Relaxed structures: P-3m1 Ag2BaS2(0001) on P63/m Sr3GaN3(0001)

3 cells of Ag2BaS2(0001) on 1 of Sr3GaN3(0001), with [1-100] along [11-20]; the film is strained by +0.1% and +0.1% in the plane and +0.0% along its normal. The learned potential PET-MAD placed the film on the substrate, for up to three pairs of terminations. DFT then relaxed up to 6 Å on each side of the interface, with the rest of the substrate held and the rest of the film rigid, and the same atoms of each slab alone.

The interface (24 Ag, 12 Ba, 9 Ga, 27 N, 24 S and 27 Sr atoms), relaxed in r2SCAN+rVV10:
123
Lattice="7.5487 0 0 -3.7743 6.5373 0 0 0 64" pbc="T T F"
Ga 3.77 2.177 6.753
N 2.725 0.563 6.917
N 5.687 2.08 6.92
Sr 0.81 2.263 6.902
N 2.894 3.886 6.92
Sr -2.224 4.703 6.904
Sr 1.408 6.108 6.901
N 0.778 2.618 9.527
Ga -0.002 4.359 9.517
N -1.901 4.553 9.527
N 1.117 5.906 9.528
Sr 2.437 0.483 9.552
Sr 5.912 1.869 9.553
Sr 2.974 4.186 9.553
N 2.675 0.616 12.244
N 5.677 2.008 12.244
Ga 3.774 2.179 12.244
Sr 0.797 2.339 12.244
N 2.971 3.913 12.244
Sr -2.147 4.678 12.244
Sr 1.35 6.058 12.244
Sr 2.424 0.479 14.945
Sr 5.922 1.86 14.945
N 0.804 2.625 14.945
Sr 2.977 4.199 14.945
Ga 0 4.358 14.945
N -1.903 4.529 14.945
N 1.099 5.921 14.945
N 2.675 0.616 17.645
N 5.677 2.008 17.645
Ga 3.774 2.179 17.645
Sr 0.797 2.339 17.645
N 2.971 3.913 17.645
Sr -2.147 4.678 17.645
Sr 1.35 6.058 17.645
Sr 2.424 0.479 20.346
Sr 5.922 1.86 20.346
N 0.804 2.625 20.346
Sr 2.977 4.199 20.346
Ga 0 4.358 20.346
N -1.903 4.529 20.346
N 1.099 5.921 20.346
N 2.675 0.616 23.046
N 5.677 2.008 23.046
Ga 3.774 2.179 23.046
Sr 0.797 2.339 23.046
N 2.971 3.913 23.046
Sr -2.147 4.678 23.046
Sr 1.35 6.058 23.046
Sr 2.433 0.478 25.732
Sr 5.918 1.87 25.732
Sr 2.97 4.191 25.732
N 0.788 2.621 25.759
Ga -0.001 4.359 25.769
N -1.901 4.544 25.759
N 1.11 5.911 25.759
N 2.72 0.592 28.304
N 5.674 2.062 28.303
N 2.923 3.886 28.304
Ga 3.772 2.18 28.412
Sr 0.781 2.296 28.445
Sr -2.179 4.712 28.443
Sr 1.393 6.069 28.444
Ag 2.568 0.278 30.583
Ag 6.019 2.092 30.583
Ag 2.725 4.178 30.583
S -0.004 4.361 30.994
S 7.545 0.004 31.182
S 3.769 2.183 31.756
Ba 1.167 2.196 33.225
Ba -2.467 4.429 33.225
Ba 1.285 6.461 33.226
S 2.518 0.025 35.067
S 6.263 2.179 35.067
S 2.526 4.345 35.067
Ag 7.542 0.004 35.935
Ag 3.767 2.183 35.935
Ag -0.007 4.362 35.935
Ag 2.509 0.004 37.715
Ag 6.284 2.183 37.715
Ag 2.509 4.362 37.715
S 7.542 0.004 38.583
S 3.767 2.183 38.583
S -0.007 4.362 38.583
Ba 5.026 0.004 40.425
Ba 1.251 2.183 40.425
Ba 5.026 4.362 40.425
S 2.509 0.004 42.268
S 6.284 2.183 42.268
S 2.509 4.362 42.268
Ag 7.542 0.004 43.136
Ag 3.767 2.183 43.136
Ag -0.007 4.362 43.136
Ag 2.509 0.004 44.915
Ag 6.284 2.183 44.915
Ag 2.509 4.362 44.915
S 7.542 0.004 45.783
S 3.767 2.183 45.783
S -0.007 4.362 45.783
Ba 5.026 0.004 47.626
Ba 1.251 2.183 47.626
Ba 5.026 4.362 47.626
S 2.509 0.004 49.468
S 6.284 2.183 49.468
S 2.509 4.362 49.468
Ag 7.542 0.004 50.336
Ag 3.767 2.183 50.336
Ag -0.007 4.362 50.336
Ag 2.509 0.004 52.115
Ag 6.284 2.183 52.115
Ag 2.509 4.362 52.115
S 7.543 0.006 52.998
S 3.769 2.185 52.998
S -0.006 4.364 52.998
Ba 5.027 0.005 54.839
Ba 1.253 2.184 54.839
Ba 5.027 4.363 54.839
S 2.511 0.005 56.766
S 6.285 2.184 56.766
S 2.511 4.363 56.766
Ag 7.541 0.005 57.236
Ag 3.767 2.184 57.236
Ag -0.008 4.364 57.236

The strained slab of P-3m1 Ag2BaS2(0001) alone (24 Ag, 12 Ba and 24 S atoms), relaxed in r2SCAN+rVV10:
60
Lattice="7.5487 0 0 -3.7743 6.5373 0 0 0 40.32" pbc="T T F"
Ag 2.506 0.004 6.95
Ag 6.281 2.183 6.95
Ag 2.506 4.362 6.95
S 7.54 0.006 7.419
S 3.765 2.185 7.419
S -0.009 4.364 7.419
Ba 5.022 0.006 9.347
Ba 1.248 2.185 9.347
Ba 5.022 4.364 9.347
S 2.507 0.005 11.187
S 6.282 2.184 11.187
S 2.507 4.364 11.187
Ag 7.537 0.005 12.07
Ag 3.763 2.184 12.07
Ag -0.011 4.364 12.07
Ag 2.505 0.005 13.85
Ag 6.279 2.184 13.85
Ag 2.505 4.364 13.85
S 7.537 0.005 14.717
S 3.763 2.184 14.717
S -0.011 4.364 14.717
Ba 5.021 0.005 16.56
Ba 1.247 2.184 16.56
Ba 5.021 4.364 16.56
S 2.505 0.005 18.403
S 6.279 2.184 18.403
S 2.505 4.364 18.403
Ag 7.537 0.005 19.27
Ag 3.763 2.184 19.27
Ag -0.011 4.364 19.27
Ag 2.505 0.005 21.05
Ag 6.279 2.184 21.05
Ag 2.505 4.364 21.05
S 7.537 0.005 21.918
S 3.763 2.184 21.918
S -0.011 4.364 21.918
Ba 5.021 0.005 23.76
Ba 1.247 2.184 23.76
Ba 5.021 4.364 23.76
S 2.505 0.005 25.603
S 6.279 2.184 25.603
S 2.505 4.364 25.603
Ag 7.537 0.005 26.471
Ag 3.763 2.184 26.471
Ag -0.011 4.364 26.471
Ag 2.505 0.005 28.25
Ag 6.279 2.184 28.25
Ag 2.505 4.364 28.25
S 7.539 0.007 29.133
S 3.764 2.187 29.133
S -0.01 4.366 29.133
Ba 5.023 0.006 30.973
Ba 1.249 2.185 30.973
Ba 5.023 4.364 30.973
S 2.506 0.006 32.901
S 6.281 2.185 32.901
S 2.506 4.364 32.901
Ag 7.537 0.007 33.37
Ag 3.762 2.186 33.37
Ag -0.012 4.365 33.37
